Relaxed structures: amorphous Ge30Ga25Sn25W20 oxide

A learned potential made each cell by melting and quenching, and DFT then relaxed it at 0 K.

A cell of the glass, with its volume free (Ga8Ge10O66Sn8W6), relaxed in r2SCAN+rVV10:
98
Lattice="10.9056 0 0 0 10.9056 0 0 0 10.9056" pbc="T T T"
O 0.689 0.656 0.161
O 3.674 1.054 0.174
Ge 5.253 0.154 0.388
O 2.42 6.054 0.68
O 7.069 10.711 0.819
Ge 8.05 9.105 0.928
O 10.784 3.116 1.017
Sn 3.539 8.115 1.024
O 8.06 3.172 1.358
O 5.539 1.64 1.497
O 4.668 9.814 1.522
O 2.517 3.215 1.68
O 9.575 8.609 1.81
O 4.641 4.844 1.852
Ge 2.863 4.874 1.934
Sn 0.277 1.143 2.02
O 7.047 8.371 2.121
Ga 3.758 1.945 2.195
O 9.232 0.854 2.324
Sn 7.341 1.232 2.382
O 2.195 8.34 2.445
O 2.321 0.779 2.538
O 7.317 5.695 2.619
Ge 5.59 5.964 2.811
O 4.723 7.46 2.815
Ge 8.141 4.175 2.856
Ga 5.685 9.185 3.12
O 0.288 10.255 3.064
O 9.758 4.244 3.405
W 10.276 8.641 3.479
O 2.217 5.294 3.594
O 10.458 6.824 3.639
Sn 2.261 9.955 3.563
O 7.159 2.975 3.731
O 6.466 10.893 3.68
O 0.316 2.016 3.873
O 4.401 2.147 4.041
O 4.114 9.947 4.204
O 5.219 5.224 4.416
Sn 0.082 5.237 4.617
O 9.023 9.082 4.554
O 1.042 8.675 4.757
Ga 5.041 0.503 4.87
O 6.081 8.569 4.998
Ga 3.424 5.317 5.096
Sn 5.697 3.365 5.21
O 1.69 0.291 5.326
O 1.223 3.856 5.517
W 0.859 2.02 5.571
O 3.233 6.956 5.778
O 7.695 6.821 5.925
O 6.129 1.586 5.99
Ge 1.741 7.744 6.079
O 9.694 4.695 6.224
O 4.042 4.021 6.296
O 0.465 6.529 6.354
O 10.284 1.875 6.547
O 6.965 4.102 6.59
W 6.765 8.373 6.598
Ge 8.097 5.35 6.722
O 4.404 0.068 6.764
O 2.251 1.995 6.899
Ga 2.593 0.023 6.997
O 6.76 10.154 7.105
O 2.1 9.046 7.19
O 5.535 7.675 7.656
O 8.433 8.479 7.766
W 5.912 0.841 7.877
O 1.854 4.842 7.934
Sn 10.806 5.126 7.975
O 7.523 1.601 8.133
Sn 3.233 3.383 8.098
Ga 9.358 1.733 8.243
O 9.863 10.832 8.232
O 4.87 2.246 8.348
O 8.88 5.907 8.276
O 2.08 10.867 8.779
O 9.969 3.43 8.885
O 2.884 7.177 9.001
O 0.138 8.428 9.034
W 9.487 9.276 9.025
Ga 2.025 8.898 9.101
O 6.434 5.646 9.165
Ga 4.811 6.584 9.259
O 3.827 4.869 9.466
O 5.603 10.86 9.506
O 2.064 2.654 9.554
Ge 2.198 5.688 9.725
O 0.429 5.728 9.82
Ge 7.902 6.23 9.792
Ge 2.15 1.031 10.2
O 8.929 1.749 10.278
O 8.21 7.895 10.303
O 9.176 10.004 10.646
O 2.542 9.313 10.745
O 8.808 5.123 10.811
W 9.409 3.336 10.859
O 5.032 7.411 10.852

A cell of the glass, with its volume free (Ga8Ge10O66Sn8W6), relaxed in r2SCAN+rVV10:
98
Lattice="11.3704 0 0 0 11.3704 0 0 0 11.3704" pbc="T T T"
W 9.41 1.34 0.095
O 5.792 3.821 0.099
O 4.329 5.914 0.086
O 8.894 8.892 0.286
O 5.307 9.548 0.294
Ge 1.999 2.684 0.432
O 10.267 6.248 0.45
O 1.774 9.805 0.512
Ga 5.392 2.058 0.615
Ge 0.217 7.408 0.601
O 1.081 4.144 0.694
Ga 8.398 7.188 0.749
O 8.333 0.205 1.02
Sn 10.488 4.242 1.011
O 1.724 6.721 1.007
O 10.919 11.193 0.995
O 3.694 3.013 1.061
O 8.411 4.242 1.182
Ge 4.529 4.633 1.302
O 6.383 7.165 1.319
Ge 9.938 9.762 1.39
O 10.08 2.252 1.502
W 1.594 11.301 1.576
O 3.475 0.008 1.742
O 3.965 8.035 1.758
O 11.13 8.537 1.832
O 1.455 1.739 1.95
O 6.424 1.879 2.124
Ge 2.72 6.899 2.435
Sn 4.641 9.88 2.373
O 5.902 4.691 2.504
Ga 7.481 3.439 2.637
O 3.454 5.333 2.574
O 8.437 6.961 2.635
O 10.529 5.031 2.875
Ge 6.744 6.267 2.909
O 6.444 10.246 2.93
Sn 7.698 0.327 3.022
O 9.217 10.147 2.963
O 1.254 10.595 3.195
O 8.356 2.124 3.675
O 7.92 4.95 3.751
O 1.926 7.484 3.851
W 9.56 6.011 4.074
O 3.876 9.677 4.143
O 10.179 7.672 4.158
O 6.122 7.05 4.369
Sn 2.018 9.331 4.604
Sn 9.522 9.558 4.892
O 8.591 0.002 4.997
O 10.907 5.256 5.32
Ga 9.071 1.714 5.4
O 10.949 2.204 5.354
O 0.07 9.482 5.381
O 8.611 6.26 5.71
Ge 7.195 7.324 5.766
O 7.888 8.916 5.756
O 5.614 0.436 5.866
O 8.821 3.485 6.05
W 10.867 3.752 6.288
O 2.238 9.889 6.5
O 1.049 3.872 7.172
Ge 0.634 9.64 7.213
O 6.483 6.925 7.303
O 10.4 10.502 7.323
W 5.422 0.87 7.51
O 9.031 1.424 7.508
O 0.551 7.919 7.634
O 6.495 2.294 7.73
O 3.65 1.302 7.787
Ga 8.197 3.149 7.816
O 10.098 3.901 8.036
Ge 10.339 0.569 8.3
O 0.442 1.589 8.393
O 5.937 10.816 8.527
O 9.388 7.273 8.615
O 7.52 4.455 8.938
Sn 7.585 6.505 8.873
Ge 11.09 7.12 8.937
O 1.068 10.412 8.863
Sn 2.248 0.854 9.161
Sn 0.449 3.697 9.209
O 0.49 5.655 9.428
O 3.365 10.602 9.683
O 2.215 2.978 9.887
O 6.088 7.595 9.912
O 9.922 0.338 9.982
Ga 2.017 9.332 10.12
Ga 5.102 10.731 10.23
O 0.36 8.144 10.33
O 3.416 8.061 10.306
O 5.153 1.12 10.533
O 10.476 3.115 10.6
O 8.044 2.273 10.747
O 7.909 6.033 10.774
Ga 7.508 4.167 10.868
O 1.738 0.97 11.125
W 4.89 7.649 11.242

A cell of the glass, with its volume free (Ga8Ge10O66Sn8W6), relaxed in r2SCAN+rVV10:
98
Lattice="10.9619 0 0 0 10.9619 0 0 0 10.9619" pbc="T T T"
Ge 5.358 10.736 0.124
O 5.761 1.557 0.177
W 1.472 2.972 0.213
O 5.955 7.083 0.23
O 8.479 8.043 0.302
Sn 7.724 6.108 0.546
Sn 4.67 3.292 0.552
O 9.696 5.463 0.566
O 4.19 5.178 1.033
O 10.256 10.452 0.951
O 1.43 4.909 1.133
O 0.37 7.572 1.12
O 8.35 2.644 1.442
O 3.391 7.576 1.407
O 3.128 2.309 1.604
O 5.264 9.884 1.631
O 0.457 2.634 1.684
W 0.041 5.874 1.708
O 1.975 10.334 1.655
Ga 3.566 9.448 2.21
O 7.325 5.46 2.304
Ga 0.051 10.843 2.527
O 5.95 1.548 2.919
O 10.365 4.673 3.018
Ga 2.921 6.799 3.069
O 9.498 7.062 3.104
Ge 2.883 1.527 3.191
Sn 7.815 2.04 3.24
O 9.689 1.144 3.305
O 1.088 6.597 3.431
O 3.766 0.044 3.489
O 1.205 1.167 3.605
Sn 10.762 2.8 3.661
O 3.1 8.497 3.792
O 0.087 9.414 3.794
O 3.711 5.519 4.042
Sn 8.344 5.473 3.977
Ga 5.707 0.203 4.139
O 6.027 4.106 4.078
O 3.289 2.872 4.24
Ge 10.73 7.502 4.299
O 8.689 3.452 4.361
O 5.654 9.303 4.477
O 7.494 0.651 4.779
W 4.519 4.103 4.916
O 7.026 6.406 5.131
O 0.537 3.435 5.402
O 9.941 5.96 5.356
Sn 3.722 9.542 5.382
Ge 0.452 9.861 5.522
O 8.34 9.036 5.633
O 4.69 0.348 5.768
O 0.195 8.137 5.902
Sn 6.59 8.118 5.899
O 2.029 10.38 5.926
Ge 8.492 10.737 5.934
O 10.227 0.093 5.99
O 5.161 2.681 6.039
Ge 10.846 4.771 6.283
O 4.207 4.984 6.6
O 4.627 8.361 6.7
W 4.38 1.5 7.327
O 2.713 1.841 7.301
O 1.14 5.516 7.265
O 6.781 4.664 7.38
O 7.804 0.324 7.466
O 9.725 4.205 7.556
O 2.155 8.139 7.788
Ge 5.179 4.511 8.002
O 6.734 8.27 7.951
O 4.591 10.889 8.208
Ga 8.151 4.843 8.49
Ga 5.069 9.096 8.458
O 10.301 1.123 8.592
O 5.015 2.818 8.576
W 1.336 6.853 8.563
Ga 10.138 2.87 8.839
Ge 8.823 0.254 8.913
O 9.151 9.512 9.213
O 10.714 7.318 9.256
O 4.762 5.531 9.359
O 7.911 6.311 9.508
O 8.505 3.353 9.593
Ga 7.628 8.356 9.586
O 4.107 8.168 9.747
O 0.409 3.685 9.904
O 2.342 6.297 9.94
O 6.264 9.761 9.93
O 1.153 9.41 9.983
O 7.991 0.86 10.302
O 3.065 3.392 10.348
O 3.684 10.897 10.549
O 1.355 1.266 10.561
W 4.232 6.667 10.795
Sn 10.349 8.816 10.811
Ge 7.525 2.468 10.886
Ge 2.004 10.603 10.858
O 6.477 3.972 10.953
